Relaxed surfaces of WSe2MoS2 (P-6m2)

Miller indices refer to the conventional cell with roughly a = 3.2 Å, c = 12.2 Å. A slab's termination, or an adsorbate's site, needn't be the most stable one. Unless it was free, the lattice is the bulk crystal's, which may come from another functional.

A (0001) slab (1 Mo, 2 S, 2 Se and 1 W atoms), relaxed in r2SCAN+rVV10 with the first 2 atoms held:
6
Lattice="3.2382 0 0 -1.6191 2.8044 0 0 0 24.3695" pbc="T T F"
S 0 0 10.441
Se 1.619 0.935 13.625
S 0 0 7.37
Mo 1.619 0.935 8.906
W 0 1.87 15.312
Se 1.619 0.935 17

A (11-28) slab (10 Mo, 20 S, 20 Se and 10 W atoms), relaxed in r2SCAN+rVV10:
60
Lattice="5.6088 0 0 0 18.2197 0 0 0 27.3872" pbc="T T F"
Se 0.896 6.792 6.957
S 2.739 15.848 7.593
Se 3.688 5.555 8.358
W 5.14 7.661 8.676
S 5.56 14.657 8.73
Mo 1.094 16.751 8.882
W 1.904 6.839 9.498
Se 0.919 9.386 9.484
Se 0.939 4.469 9.595
S 2.785 13.61 9.846
Mo 3.781 15.83 9.791
S 2.746 18.032 9.79
Se 3.744 3.227 10.743
W 4.589 5.607 10.745
Se 3.69 7.997 10.767
S 5.574 12.43 10.947
Mo 0.884 14.644 10.954
S 5.561 16.867 10.98
Se 0.922 2.075 11.923
W 1.882 4.408 11.949
Se 0.942 6.765 11.868
S 2.78 11.299 12.027
S 2.788 15.722 12.016
Mo 3.721 13.507 12.06
Se 3.733 0.907 13.104
W 4.655 3.268 13.107
Se 3.739 5.628 13.121
S 5.583 10.144 13.12
Mo 0.917 12.359 13.149
S 5.584 14.572 13.176
S 2.78 9.008 14.211
Mo 3.721 11.221 14.238
W 1.851 2.093 14.28
Se 0.928 4.453 14.284
S 2.779 13.436 14.267
Se 0.935 17.952 14.266
Mo 0.916 10.074 15.327
W 4.686 0.953 15.438
S 5.593 7.858 15.372
S 5.585 12.281 15.361
Se 3.726 3.285 15.464
Se 3.746 16.815 15.52
S 2.757 6.713 16.407
Mo 3.689 8.936 16.433
S 2.77 11.15 16.44
Se 0.94 2.133 16.644
Se 0.885 15.583 16.62
W 1.785 17.973 16.642
S 5.589 9.97 17.541
S 5.55 5.548 17.597
Mo 0.976 7.75 17.596
Se 3.744 0.891 17.793
Se 3.723 14.194 17.903
W 4.709 16.742 17.889
Mo 3.898 6.829 18.505
S 2.756 8.923 18.658
W 2.336 15.919 18.711
Se 0.884 18.025 19.03
S 5.543 7.733 19.795
Se 3.701 16.788 20.431

A (10-15) slab (6 Mo, 12 S, 12 Se and 6 W atoms), relaxed in r2SCAN+rVV10 with the first 12 atoms held:
36
Lattice="3.2382 0 0 1.6191 18.9946 0 0 0 25.0171" pbc="T T F"
S 1.619 18.14 11.154
Se 1.619 8.195 11.357
S 1.619 3.287 11.529
Mo 1.619 0.871 11.657
W 3.238 10.024 11.972
Se 3.238 12.542 11.956
S 3.238 16.07 13.045
Se 3.238 6.125 13.249
S 3.238 1.217 13.421
Mo 1.619 17.796 13.548
Se 1.619 10.472 13.848
W 1.619 7.953 13.864
S 1.619 6.475 6.6
Se 3.238 16.064 6.878
S 3.238 3.208 7.352
Se 1.619 12.539 7.482
Mo 1.619 4.878 7.974
W 3.238 14.266 8.291
S 1.619 1.159 9.273
Se 3.238 10.342 9.45
S 3.238 5.338 9.684
Mo 3.238 2.869 9.799
W 1.619 12.177 10.062
Se 1.619 14.779 10.114
S 1.619 14.025 14.858
Se 1.619 3.903 15.034
S 3.238 18.19 15.303
Mo 3.238 15.8 15.426
W 3.238 5.787 15.763
Se 3.238 8.325 15.77
Mo 1.619 13.82 17.102
S 1.619 16.134 17.229
W 1.619 3.722 17.395
S 3.238 12.231 17.581
Se 1.619 6.142 17.712
Se 3.238 2.009 18.008

A (10-13) slab (10 Mo, 20 S, 20 Se and 10 W atoms), relaxed in r2SCAN+rVV10 with the first 20 atoms held:
60
Lattice="6.4765 0 0 1.6191 15.3285 0 0 0 26.4612" pbc="T T F"
S 3.238 3.561 12.058
S 6.476 3.561 12.058
Se 3.238 11.095 12.532
Se 6.476 11.095 12.532
S 3.238 14.783 12.717
S 6.476 14.783 12.717
Mo 3.238 1.251 12.778
Mo 6.476 1.251 12.778
Se 1.619 6.735 13.024
Se 4.857 6.735 13.024
W 3.238 8.659 13.169
W 6.476 8.659 13.169
S 1.619 2.021 14.403
S 4.857 2.021 14.403
Se 1.619 9.556 14.877
Se 4.857 9.556 14.877
S 1.619 13.243 15.061
S 4.857 13.243 15.061
Mo 3.238 15.04 15.123
Mo 6.476 15.04 15.123
S 4.857 5.26 6.667
Se 3.395 13.221 6.706
Se 6.322 13.222 6.708
S 1.619 2.593 8
S 4.857 2.309 8.125
Mo 3.458 4.202 8.219
Mo 6.256 4.202 8.219
Se 4.857 9.888 8.19
Se 1.619 10.037 8.215
W 3.371 11.838 8.54
W 6.345 11.838 8.541
S 1.619 5.075 9.589
S 4.857 5.056 9.9
Se 1.619 12.757 10.113
Se 4.857 12.825 10.241
S 3.21 0.966 10.397
S 6.504 0.965 10.398
Mo 1.618 2.773 10.45
Mo 4.858 2.731 10.483
Se 3.237 8.346 10.647
Se 6.478 8.346 10.647
W 1.619 10.265 10.798
W 4.857 10.273 10.783
Se 3.21 5.092 15.363
Se 6.504 5.094 15.365
W 1.619 7.11 15.535
W 4.857 7.077 15.541
S 3.253 0.499 16.739
S 6.462 0.499 16.739
Se 3.253 7.987 17.325
Se 6.461 7.992 17.322
S 3.238 11.779 17.255
Mo 1.687 13.546 17.412
Mo 4.789 13.546 17.412
W 3.016 5.625 17.706
W 6.699 5.63 17.708
Se 4.859 4.133 18.4
S 6.476 12.376 18.44
S 3.238 14.308 18.991
Se 1.619 5.123 19.633

A (10-13) slab (10 Mo, 20 S, 20 Se and 10 W atoms), relaxed in r2SCAN+rVV10 with the first 20 atoms held:
60
Lattice="6.4765 0 0 1.6191 15.3285 0 0 0 26.4612" pbc="T T F"
S 3.238 3.561 12.058
S 6.476 3.561 12.058
Se 3.238 11.095 12.532
Se 6.476 11.095 12.532
S 3.238 14.783 12.717
S 6.476 14.783 12.717
Mo 3.238 1.251 12.778
Mo 6.476 1.251 12.778
Se 1.619 6.735 13.024
Se 4.857 6.735 13.024
W 3.238 8.659 13.169
W 6.476 8.659 13.169
S 1.619 2.021 14.403
S 4.857 2.021 14.403
Se 1.619 9.556 14.877
Se 4.857 9.556 14.877
S 1.619 13.243 15.061
S 4.857 13.243 15.061
Mo 3.238 15.04 15.123
Mo 6.476 15.04 15.123
S 4.857 5.266 6.667
Se 3.46 13.228 6.701
Se 6.254 13.241 6.712
S 1.619 2.596 7.996
S 4.857 2.31 8.122
Mo 3.459 4.205 8.218
Mo 6.256 4.205 8.217
Se 4.857 9.903 8.188
Se 1.619 10.032 8.217
W 3.356 11.839 8.551
W 6.359 11.839 8.551
S 1.619 5.078 9.587
S 4.857 5.059 9.901
Se 1.619 12.764 10.129
Se 4.857 12.83 10.237
S 3.21 0.967 10.397
S 6.504 0.966 10.397
Mo 1.619 2.774 10.449
Mo 4.858 2.732 10.481
Se 3.238 8.35 10.648
Se 6.477 8.351 10.647
W 1.619 10.269 10.796
W 4.858 10.282 10.776
Se 3.212 5.094 15.372
Se 6.502 5.096 15.374
W 1.619 7.112 15.532
W 4.857 7.081 15.541
S 3.251 0.494 16.742
S 6.464 0.494 16.742
Se 3.251 7.985 17.328
Se 6.464 7.991 17.325
S 3.238 11.768 17.277
Mo 1.682 13.536 17.41
Mo 4.794 13.535 17.41
W 3.001 5.625 17.715
W 6.713 5.631 17.716
Se 4.858 4.152 18.422
S 6.476 12.333 18.425
S 3.238 14.314 18.981
Se 1.618 5.04 19.63
